Relaxed structures: amorphous Si87Al13 oxynitride with 6% N

A learned potential made each cell by melting and quenching, and DFT then relaxed it at 0 K.

A cell of the glass, with its volume free (Al4N4O60Si30), relaxed in r2SCAN+rVV10:
98
Lattice="10.961 0 0 0 10.961 0 0 0 10.961" pbc="T T T"
O 4.659 8.355 0.035
O 0.079 10.041 0.094
Si 8.047 2.536 0.233
O 6.506 6.492 0.233
Si 4.116 1.128 0.549
O 9.118 8.219 0.534
O 2.399 0.94 0.647
Si 1.699 2.533 0.564
O 1.92 6.572 0.609
N 7.384 4.049 0.776
O 2.52 9.14 1.111
O 4.656 10.682 1.132
Si 10.188 9.239 1.189
O 3.856 4.928 1.282
Si 4.202 9.151 1.336
O 8.92 1.875 1.394
O 4.526 2.323 1.522
Si 1.69 7.684 1.712
O 0.217 8.24 2.002
O 9.454 10.326 2.112
N 2.012 3.068 2.184
Si 3.71 3.625 2.175
Si 7.886 4.728 2.225
Si 9.603 0.917 2.517
O 9.435 4.741 2.615
O 4.602 8.4 2.691
O 0.207 1.266 2.834
O 6.886 5.399 3.19
O 2.313 7.442 3.17
Si 1.14 2.43 3.553
O 4.297 3.783 3.648
O 8.691 1.198 3.793
Si 3.731 7.674 3.923
O 0.097 3.467 4.209
Si 9.991 4.659 4.229
O 4.181 6.251 4.505
O 10.762 6 4.686
O 2.063 1.937 4.821
O 8.627 9.73 4.834
Si 4.432 4.704 4.993
Al 7.27 5.461 4.957
Si 8.33 0.342 5.107
O 8.677 4.428 5.093
O 3.768 8.773 5.084
O 7.711 7.117 5.206
O 6.775 0.607 5.375
O 5.911 4.611 5.603
Si 8.477 8.396 5.771
O 4.513 1.739 5.897
O 3.243 4.015 5.926
Si 3.037 2.393 6.089
Si 0.093 6.749 6.107
O 10.01 8.002 6.199
O 9.257 0.992 6.262
O 1.665 7.031 6.262
Si 5.651 0.775 6.504
Si 3.684 9.416 6.575
O 2.428 10.446 6.559
O 7.503 9.024 6.946
O 5.013 10.301 6.861
O 4.453 5.905 7.317
O 10.718 5.79 7.414
Al 2.92 6.777 7.465
Si 9.928 1.047 7.709
N 2.538 1.885 7.728
O 0.25 0.096 7.754
O 3.516 8.362 7.75
Si 1.861 0.26 7.86
O 6.375 1.345 7.861
O 10.537 2.501 8.148
O 4.478 3.56 8.491
Si 5.047 5.041 8.499
Si 7.198 8.794 8.496
O 8.794 0.627 8.791
Si 0.461 5.901 8.867
O 2.086 5.968 8.856
O 6.072 7.685 8.871
O 8.612 8.229 8.992
Si 7.197 0.695 9.092
Si 3.384 2.557 9.114
O 6.592 4.895 9.059
O 6.741 10.12 9.306
O 2.276 10.564 9.27
Si 10.491 3.111 9.638
O 0.113 4.586 9.722
O 10.887 7.211 9.675
O 4.399 5.933 9.848
O 4.275 1.396 9.927
O 8.923 3.119 9.982
Si 9.351 7.401 10.123
O 8.772 5.89 10.246
Si 5.408 7.198 10.247
N 2.58 3.422 10.375
O 6.997 1.51 10.506
Si 7.315 5.261 10.477
Al 2.895 5.299 10.787
O 0.244 2.245 10.852
Al 1.725 10.357 10.859

A cell of the glass, with its volume free (Al4N4O60Si30), relaxed in r2SCAN+rVV10:
98
Lattice="11.014 0 0 0 11.014 0 0 0 11.014" pbc="T T T"
Si 4.617 8.858 0.004
O 10.222 7.892 0.219
Si 1.903 5.545 0.367
O 5.566 7.661 0.473
Si 0.286 0.3 0.617
O 0.829 1.851 0.572
O 1.645 10.449 0.869
O 6.433 5.412 0.992
N 8.461 9.766 1.083
O 1.029 4.419 1.171
Si 9.254 8.306 1.427
O 3.949 9.426 1.35
O 2.458 6.615 1.451
Si 6.504 6.912 1.564
Si 1.331 2.918 1.665
O 8.08 7.204 1.657
O 10.394 0.32 2.001
O 7.642 1.12 1.974
O 2.918 2.688 2.005
Si 2.587 9.96 2.065
Si 8.804 10.96 2.223
O 6.967 3.693 2.648
O 5.19 1.687 2.844
Si 6.716 2.083 2.792
O 10.054 8.474 2.87
O 3.02 0.203 2.981
Si 2.235 7.108 2.951
N 1.867 8.785 3.029
Si 3.587 1.692 3.076
O 0.647 2.703 3.14
O 5.919 7.164 3.066
O 9.458 3.914 3.722
O 0.811 6.701 3.655
Si 0.356 8.315 3.787
O 8.661 10.727 3.823
O 3.494 6.672 3.856
Si 7.889 3.836 3.972
O 7.501 2.214 4.346
Si 10.784 3.249 4.341
Si 4.923 7.226 4.329
O 3.278 2.131 4.608
Al 8.512 0.89 5.022
O 4.764 8.698 5.022
O 7.48 4.859 5.08
O 10.185 1.858 5.211
O 0.317 8.853 5.327
O 0.49 4.208 5.388
O 5.42 6.354 5.569
Si 3.042 1.241 5.933
O 3.976 10.944 5.886
O 1.47 0.751 6.073
O 2.962 4.504 6.053
Si 6.461 5.351 6.237
O 1.462 6.624 6.349
Si 1.475 5.05 6.416
Si 4.416 9.486 6.374
O 7.658 0.656 6.474
Si 0.026 1.246 6.577
O 5.574 4.062 6.695
Al 1.201 8.244 6.697
Si 3.999 3.808 7.074
O 2.996 8.897 7.135
O 10.028 0.167 7.213
N 3.544 2.151 7.267
O 7.381 6.165 7.276
O 0.131 2.457 7.571
O 5.522 9.474 7.558
Si 8.499 0.577 7.834
O 9.37 4.605 7.76
O 0.984 4.713 7.937
Si 10.702 3.831 8.304
Si 8.605 5.943 8.342
O 8.555 2.054 8.548
O 3.747 4.539 8.482
O 1.08 8.64 8.543
O 5.421 0.802 8.644
O 9.738 7.069 8.556
Si 3.871 1.263 8.712
Si 2.6 9.311 8.765
Si 6.169 10.37 8.816
O 2.89 10.922 8.818
N 7.864 10.453 8.919
O 7.766 5.729 9.722
Al 10.98 7.48 9.739
O 10.353 3.431 9.83
O 3.649 2.305 9.934
Si 4.072 3.896 9.922
O 3.422 8.526 9.905
O 5.664 3.985 10.048
Si 8.984 2.543 10.076
O 1.132 6.28 10.205
O 5.591 9.862 10.237
O 10.694 10.539 10.339
Al 8.909 10.539 10.478
Si 6.966 4.694 10.677
O 9.06 1.224 10.92
O 7.984 3.483 10.918
O 3.255 4.749 10.975

A cell of the glass, with its volume free (Al5N3O61Si29), relaxed in r2SCAN+rVV10:
98
Lattice="11.1071 0 0 0 11.1071 0 0 0 11.1071" pbc="T T T"
Al 1.216 1.952 0.02
O 0.341 3.402 0.106
O 3.237 10.451 0.323
O 5.807 10.519 0.418
O 4.516 1.668 0.544
Si 11.015 4.895 0.485
O 4.611 5.673 0.582
Si 2.486 9.133 0.824
O 9.454 5.071 0.926
Si 4.49 0.107 0.998
O 9.693 9.681 0.961
O 7.533 3.197 1.127
O 0.906 9.868 1.086
Al 7.955 1.524 1.221
O 1.765 1.342 1.53
O 9.62 1.741 1.702
O 0.876 5.439 1.704
Si 8.248 4.453 1.846
Si 5.408 5.435 1.959
O 7.038 5.555 2.007
O 3.133 8.621 2.187
Si 10.748 9.3 2.16
O 0.123 7.82 2.334
O 7.126 0.618 2.399
O 4.966 3.952 2.403
O 4.472 0.108 2.592
Si 0.786 6.455 2.945
O 4.806 6.581 2.918
Si 1.681 1.858 3.039
Si 9.991 2.546 3.049
O 0.467 2.945 3.116
Si 3.621 7.569 3.34
Si 5.863 0.536 3.353
N 9.101 3.987 3.355
O 3.047 2.514 3.539
O 10.485 10.023 3.548
O 2.232 6.756 3.639
Si 4.527 3.12 3.689
O 1.222 0.648 4.069
O 5.588 1.964 4.054
O 10.826 6.046 4.056
O 9.789 1.441 4.236
O 5.992 10.497 4.441
Si 10.816 0.219 4.468
O 4.292 8.407 4.545
Si 9.831 4.922 4.65
O 4.558 4.139 4.933
Si 5.215 9.451 5.363
O 8.679 5.684 5.501
O 10.822 4.094 5.665
O 10.521 11.038 6.045
O 2.356 3.699 6.232
O 6.558 9 6.232
Si 3.949 3.844 6.387
O 4.241 10.104 6.492
Si 0.833 3.64 6.753
O 9.06 2.309 6.861
Si 10.269 1.218 7.028
O 4.58 2.437 6.975
Si 8.347 6.095 7.039
O 0.527 2.071 7.084
O 6.675 0.501 7.213
O 6.751 6.366 7.168
O 4.366 5.112 7.257
O 4.405 7.714 7.451
Si 6.832 9.944 7.524
O 9.28 7.289 7.571
Si 5.835 1.788 7.743
Si 5.247 6.376 7.757
O 8.726 4.798 7.947
Si 4.212 9.283 7.939
O 6.879 2.962 8.098
Si 8.469 3.24 8.069
O 0.758 4.476 8.122
O 8.255 9.72 8.232
O 1.314 7.057 8.294
O 9.894 0.507 8.436
Al 9.618 8.707 8.428
O 2.796 9.537 8.612
N 5.679 9.706 8.744
Si 1.244 5.677 9.098
Al 1.575 8.481 9.224
O 5.232 1.28 9.252
O 5.281 6.166 9.355
O 9.196 2.757 9.473
N 10.955 9.199 9.552
Si 9.432 1.204 9.804
O 2.691 5.357 9.795
O 4.614 3.677 9.943
O 2.528 1.94 9.958
Al 6.284 10.913 9.962
Si 4.092 2.192 10.19
Si 4.249 5.244 10.19
O 0.141 5.823 10.287
O 8.033 0.676 10.552
O 10.801 0.687 10.708
O 2.184 8.064 10.828
Si 10.821 10.098 10.925

A cell of the glass, with its volume free (Al4N4O60Si30), relaxed in r2SCAN+rVV10:
98
Lattice="10.9114 0 0 0 10.9114 0 0 0 10.9114" pbc="T T T"
Si 0.192 2.18 0.065
O 1.708 2.772 0.142
O 5.924 7.282 0.171
O 8.363 5.328 0.276
Si 5.428 3.452 0.451
Si 1.628 6.038 0.575
O 3.055 7.181 0.628
O 7.775 0.123 0.701
O 6.652 2.416 0.672
O 0.022 5.687 0.712
O 8.21 8.463 0.794
Si 8.927 9.89 0.901
O 5.006 0.505 1.03
O 4.103 2.991 1.249
O 5.971 4.777 1.156
Si 4.595 9.873 1.162
Si 6.558 0.963 1.325
Si 6.788 7.936 1.341
Si 2.549 3.322 1.404
O 10.781 1.502 1.456
O 2.391 4.918 1.455
Si 7.442 5.268 1.631
O 1.266 7.238 2.049
O 3.182 9.481 1.984
Si 2.803 7.922 2.119
N 5.916 9.194 2.139
O 7.175 6.721 2.335
O 9.758 10.064 2.256
Al 10.315 0.685 2.849
O 1.964 2.734 2.798
O 6.634 0.824 2.939
O 8.19 4.537 2.855
O 9.733 6.978 3.371
O 3.421 7.293 3.448
Si 0.365 7.228 3.506
Si 6.348 10.217 3.481
O 0.863 8.749 3.826
O 0.931 0.627 4.034
O 9.165 1.226 4.024
Al 8.85 5.641 4.027
Si 1.863 2.079 4.243
O 5.273 5.747 4.3
O 4.959 10.299 4.309
O 7.636 9.87 4.41
O 0.88 6.06 4.523
Si 3.921 6.551 4.799
Si 0.819 9.923 4.95
Si 8.722 0.055 5.023
N 3.33 1.637 4.991
O 7.557 6.486 5.244
Si 3.913 0.086 5.262
O 9.619 4.708 5.336
O 3.046 5.305 5.335
O 2.524 10.03 5.335
O 10.152 10.182 5.354
N 1.517 3.24 5.548
Si 6.284 5.314 5.457
O 7.133 3.961 5.596
Si 1.48 4.993 5.63
N 4.044 7.662 6.12
O 0.924 8.724 6.331
O 7.997 0.604 6.362
Si 8.561 4.226 6.45
Si 2.801 2.439 6.47
Al 2.722 8.781 6.72
O 4.458 0.009 6.784
Si 7.964 7.005 6.831
O 5.526 5.563 6.862
O 9.254 7.962 6.856
O 1.13 5.437 7.178
O 8.855 2.91 7.31
O 4.007 3.11 7.346
O 2.226 1.241 7.439
O 8.263 5.525 7.441
Si 5.108 7.074 7.353
O 6.638 7.752 7.394
Si 10.617 8.614 7.456
Si 7.933 1.599 7.635
O 6.43 2.098 7.971
O 10.445 10.091 8.028
Si 3.388 0.225 8.051
O 2.784 9.664 8.226
Si 4.969 2.491 8.547
O 0.384 7.601 8.505
Si 0.683 6.007 8.64
O 4.334 7.099 8.73
O 8.584 0.823 8.889
O 4.232 1.124 9.103
O 10.233 5.311 9.156
Si 9.978 0.092 9.275
O 0.164 1.204 9.679
O 5.101 3.551 9.767
O 1.795 5.887 9.831
Al 4.426 7.636 10.342
O 9.854 9.979 10.498
O 4.369 9.337 10.598
Si 9.839 4.924 10.691
O 9.996 3.33 10.763

A cell of the glass, with its volume free (Al5N5O62Si31), relaxed in r2SCAN+rVV10:
103
Lattice="11.3166 0 0 0 11.3166 0 0 0 11.3166" pbc="T T T"
O 2.624 4.027 0.047
O 1.687 6.786 0.068
Al 0.807 1.741 0.233
Si 3.923 4.965 0.188
O 0.828 11.228 0.234
O 3.685 10.604 0.33
Al 3.475 2.515 0.362
Si 8.752 6.538 0.379
O 10.322 6.977 0.476
O 4.887 3.69 0.822
O 7.793 7.757 0.836
Si 7.106 9.223 0.907
Si 0.388 6.37 1.021
Si 10.947 10.401 1.027
O 0.22 4.763 1.247
O 3.879 6.119 1.326
O 5.54 9.082 1.29
Si 2.608 7.101 1.44
O 8.545 5.411 1.516
Si 4.116 9.792 1.638
O 3.217 1.745 1.853
O 0.196 9.252 1.96
O 10.4 0.235 2.053
O 0.585 2.315 2.07
N 2.915 8.647 2.07
O 7.722 10.186 2.083
O 7.345 3.205 2.209
Al 5.68 3.591 2.501
N 1.183 6.902 2.461
Si 0.115 3.874 2.574
Si 8.444 4.254 2.629
O 9.888 3.608 2.919
Si 1.345 8.559 2.885
O 4.151 10.835 2.905
O 1.538 0.122 3.026
Si 0.16 0.954 3.037
Si 3.081 0.722 3.085
O 5.661 5.193 3.231
Si 8.013 10.231 3.674
O 5.215 2.558 3.802
O 0.942 4.354 3.868
O 8.912 8.872 4.059
O 8.575 0.33 4.17
O 8.1 4.928 4.164
O 1.218 8.981 4.443
O 10.906 1.346 4.47
O 3.074 1.408 4.542
Si 6.568 5.583 4.462
O 6.801 7.152 4.673
O 6.826 9.76 4.741
Si 4.323 2.308 5.101
Si 7.703 8.406 5.108
Si 9.432 1.219 5.219
Si 0.633 5.108 5.324
O 1.101 6.65 5.432
O 8.785 2.642 5.497
O 10.401 5.05 5.582
O 3.789 3.707 5.745
Al 8.907 4.321 5.851
O 6.255 4.876 5.882
Si 0.986 8.198 5.871
N 4.949 1.409 6.407
O 1.435 4.329 6.489
O 10.887 8.666 6.541
O 8.297 8.174 6.583
O 9.604 0.475 6.677
Si 2.956 4.27 7.006
O 2.125 8.534 6.955
O 4.093 10.154 7.433
Si 4.059 0.438 7.522
Si 6.634 4.896 7.479
N 8.303 4.939 7.526
O 3.483 5.705 7.517
Si 9.65 8.222 7.494
O 7.325 1.208 7.673
O 2.514 0.883 7.783
Si 5.904 1.919 7.753
Si 8.872 1.061 8.019
O 5.996 3.501 8.063
O 10.078 6.816 8.133
Si 3.058 9.097 8.148
O 5.946 6.176 8.191
O 3.082 3.346 8.342
O 9.421 2.499 8.453
O 0.639 2.505 8.564
Si 4.409 6.363 8.673
O 4.961 1.048 8.805
Si 2.167 2.101 8.811
Si 9.269 5.579 8.788
O 3.961 7.902 8.789
O 9.238 9.086 8.801
O 10.463 4.62 9.344
O 2.238 9.841 9.316
O 9.043 0.198 9.368
Si 10.646 3.025 9.35
Si 8.872 10.064 10.019
O 4.376 5.62 10.118
O 8.457 6.052 10.164
N 2.396 1.563 10.451
Al 2.398 10.964 10.601
O 10.747 2.437 10.844
O 7.425 9.876 10.751
O 9.928 9.883 11.244

A cell of the glass, with its volume free (Al5N3O61Si29), relaxed in r2SCAN+rVV10:
98
Lattice="11.2823 0 0 0 11.2823 0 0 0 11.2823" pbc="T T T"
O 7.891 0.251 0.336
O 2.495 3.937 0.257
O 9.989 9.846 0.278
O 8.427 7.641 0.392
Si 0.994 4.469 0.481
Si 8.371 5.967 0.515
Si 10.757 0.011 0.612
Al 6.324 3.731 0.586
O 11.101 7.637 0.555
O 1.047 10.965 0.748
Si 2.635 11.203 0.798
O 2.985 1.464 1.007
O 7.019 5.285 0.982
O 0.185 3.191 1.097
Si 3.334 3.033 1.319
O 4.822 3.442 1.28
O 7.215 2.457 1.458
O 9.596 5.784 1.635
Si 7.213 0.891 1.657
O 0.977 5.565 1.726
O 5.723 0.169 1.829
Si 11.004 6.571 1.755
N 10.331 1.029 2
O 3.34 10.298 1.978
O 5.537 8.734 2.448
Si 4.88 10.244 2.4
Si 10.941 2.586 2.482
O 2.905 3.314 2.856
O 7.966 0.267 2.993
O 9.904 3.669 3.197
Si 9.548 0.315 3.318
N 11.084 7.399 3.269
O 10.304 10.142 3.386
O 0.765 2.334 3.666
Si 10.193 8.68 3.942
O 2.907 0.853 4.035
Si 2.342 2.407 4.041
Si 5.277 8.373 4.015
O 4.795 10.147 4.153
O 8.375 5.818 4.278
O 8.685 8.392 4.321
Si 9.503 4.658 4.401
O 3.962 7.554 4.36
O 9.837 1.097 4.682
Si 0.355 6.844 4.769
O 6.411 7.666 4.871
O 10.904 5.4 5.094
Si 7.953 7.169 5.128
Si 3.703 11.187 5.064
O 1.818 6.714 5.268
O 2.826 3.054 5.431
O 11.095 8.437 5.406
O 7.047 2.097 5.718
O 9.149 3.762 5.662
Si 3.369 6.842 5.704
O 2.731 10.086 5.722
O 3.959 5.394 6.04
O 4.557 0.747 6.066
Si 10.497 1.268 6.174
O 0.168 2.534 6.413
O 11.251 11.107 6.394
Si 8.228 2.788 6.535
Al 6.163 0.925 6.631
Si 3.11 4.1 6.64
O 8.361 7.057 6.65
Si 11.121 9.553 6.808
Al 0.083 4.228 6.892
O 3.488 7.889 6.939
O 9.193 1.58 7.109
O 6.694 10.634 7.087
O 1.723 4.662 7.167
Si 2.742 9.316 7.161
O 1.184 9.052 7.535
O 9.75 9.265 7.47
O 3.994 3.449 7.832
O 7.767 3.735 7.781
O 10.397 5.18 7.907
Al 8.763 7.986 8.095
O 6.111 1.858 8.206
O 3.456 10.241 8.228
Si 6.967 10.178 8.612
O 7.314 8.628 8.761
Si 4.783 2.631 8.97
Si 7.158 2.981 9.062
O 8.254 11.03 9.148
O 3.901 1.35 9.414
Al 10.287 5.656 9.532
O 9.901 7.608 9.536
Si 4.127 11.013 9.477
O 5.673 10.594 9.552
O 8.314 2.281 9.905
N 5.861 3.48 10.009
Si 8.688 0.762 10.295
O 8.822 5.308 10.395
O 0.349 5.114 10.474
O 10.298 0.825 10.567
O 3.299 10.555 10.768
Si 9.805 8.291 11.091
